Relaxed crystal structures

Ca3DyS4 (Pmmm), relaxed in r2SCAN:
{"group": "Pmmm", "cell": {"a": 3.963, "b": 5.622, "c": 7.989}, "sites": [["Ca", "1a", 0, 0, 0], ["Ca", "2t", 0.5, 0.5, 0.2481], ["Dy", "1c", 0, 0, 0.5], ["S", "1e", 0, 0.5, 0], ["S", "1g", 0, 0.5, 0.5], ["S", "2s", 0.5, 0, 0.2564]]}

CaDyCo2Si2 (P4/nmm), relaxed in r2SCAN:
{"group": "P4/nmm", "origin": 2, "cell": {"a": 4.029, "c": 13.139}, "sites": [["Ca", "2c", 0.25, 0.25, 0.0907], ["Dy", "2c", 0.25, 0.25, 0.5889], ["Co", "4f", 0.75, 0.25, 0.2562], ["Si", "2c", 0.25, 0.25, 0.8326], ["Si", "2c", 0.25, 0.25, 0.3448]]}

CaDyRu2Si2 (P4/nmm), relaxed in r2SCAN:
{"group": "P4/nmm", "origin": 2, "cell": {"a": 4.235, "c": 13.029}, "sites": [["Ca", "2c", 0.25, 0.25, 0.0889], ["Dy", "2c", 0.25, 0.25, 0.5923], ["Ru", "4f", 0.75, 0.25, 0.2541], ["Si", "2c", 0.25, 0.25, 0.8342], ["Si", "2c", 0.25, 0.25, 0.3455]]}

CaDyOs2Si2 (P4/nmm), relaxed in r2SCAN:
{"group": "P4/nmm", "origin": 2, "cell": {"a": 4.238, "c": 13.177}, "sites": [["Ca", "2c", 0.25, 0.25, 0.0883], ["Dy", "2c", 0.25, 0.25, 0.5918], ["Os", "4f", 0.75, 0.25, 0.2542], ["Si", "2c", 0.25, 0.25, 0.8345], ["Si", "2c", 0.25, 0.25, 0.3453]]}

NaCa3Dy2Ru6Si6 (P4mm), relaxed in r2SCAN:
{"group": "P4mm", "cell": {"a": 4.209, "c": 20.377}, "sites": [["Na", "1b", 0.5, 0.5, -0.0024], ["Ca", "1a", 0, 0, 0.1132], ["Si", "1b", 0.5, 0.5, 0.1699], ["Ru", "2c", 0.5, 0, 0.2232], ["Si", "1a", 0, 0, 0.2767], ["Dy", "1b", 0.5, 0.5, 0.3372], ["Si", "1a", 0, 0, 0.3984], ["Ru", "2c", 0.5, 0, 0.4545], ["Si", "1b", 0.5, 0.5, 0.512], ["Dy", "1a", 0, 0, 0.5534], ["Ca", "1b", 0.5, 0.5, 0.6696], ["Si", "1a", 0, 0, 0.7187], ["Ru", "2c", 0.5, 0, 0.7744], ["Si", "1b", 0.5, 0.5, 0.8278], ["Ca", "1a", 0, 0, 0.8822]]}

KCa3Dy2Ru6Si6 (P4mm), relaxed in r2SCAN:
{"group": "P4mm", "cell": {"a": 4.208, "c": 22.152}, "sites": [["K", "1b", 0.5, 0.5, 0.0002], ["Ca", "1a", 0, 0, 0.1469], ["Si", "1b", 0.5, 0.5, 0.1978], ["Ru", "2c", 0.5, 0, 0.2468], ["Si", "1a", 0, 0, 0.2961], ["Dy", "1b", 0.5, 0.5, 0.3521], ["Si", "1a", 0, 0, 0.4085], ["Ru", "2c", 0.5, 0, 0.4599], ["Si", "1b", 0.5, 0.5, 0.513], ["Dy", "1a", 0, 0, 0.5511], ["Ca", "1b", 0.5, 0.5, 0.6586], ["Si", "1a", 0, 0, 0.7033], ["Ru", "2c", 0.5, 0, 0.7551], ["Si", "1b", 0.5, 0.5, 0.8049], ["Ca", "1a", 0, 0, 0.8527]]}

NaCa3Dy2Ru6AlSi5 (P4mm), relaxed in r2SCAN:
{"group": "P4mm", "cell": {"a": 4.24, "c": 20.399}, "sites": [["Na", "1b", 0.5, 0.5, 0.0015], ["Ca", "1a", 0, 0, 0.1159], ["Si", "1b", 0.5, 0.5, 0.172], ["Ru", "2c", 0.5, 0, 0.2247], ["Si", "1a", 0, 0, 0.2776], ["Dy", "1b", 0.5, 0.5, 0.3377], ["Si", "1a", 0, 0, 0.3989], ["Ru", "2c", 0.5, 0, 0.4544], ["Si", "1b", 0.5, 0.5, 0.5112], ["Dy", "1a", 0, 0, 0.5529], ["Ca", "1b", 0.5, 0.5, 0.6743], ["Al", "1a", 0, 0, 0.7226], ["Ru", "2c", 0.5, 0, 0.7823], ["Si", "1b", 0.5, 0.5, 0.8314], ["Ca", "1a", 0, 0, 0.8858]]}

NaCa3Dy2Ru6Si6 (P4mm), relaxed in r2SCAN:
{"group": "P4mm", "cell": {"a": 4.19, "c": 21.049}, "sites": [["Na", "1b", 0.5, 0.5, -0.004], ["Ca", "1a", 0, 0, 0.1088], ["Si", "1b", 0.5, 0.5, 0.1637], ["Ru", "2c", 0.5, 0, 0.2157], ["Si", "1a", 0, 0, 0.2679], ["Dy", "1b", 0.5, 0.5, 0.3265], ["Si", "1a", 0, 0, 0.3868], ["Ru", "2c", 0.5, 0, 0.4391], ["Si", "1b", 0.5, 0.5, 0.4914], ["Dy", "1a", 0, 0, 0.5518], ["Si", "1b", 0.5, 0.5, 0.6102], ["Ru", "2c", 0.5, 0, 0.6624], ["Si", "1a", 0, 0, 0.7153], ["Ca", "1b", 0.5, 0.5, 0.7676], ["Ca", "1a", 0, 0, 0.886]]}
